Relaxed structures from a DFT study of the gas-phase insertion Zn(CH3)2 + SiF2 → Zn(SiF2CH3)(CH3)

They can include metastable forms and fragments. Learned potentials proposed many of the starting structures.

A free molecule (2 C, 2 F, 6 H, 1 Si and 1 Zn atoms, singlet), relaxed in ωB97X-D3(BJ):
12
pbc="F F F"
Zn 0.769 0.837 0.31
C 1.344 2.634 0.799
H 2.445 2.708 0.826
H 0.968 2.919 1.796
H 0.978 3.383 0.078
C -1.716 -1.675 -0.652
H -2.343 -1.438 0.222
H -2.058 -1.059 -1.498
H -1.869 -2.736 -0.911
Si 0.075 -1.354 -0.283
F 0.909 -1.839 -1.578
F 0.497 -2.38 0.891
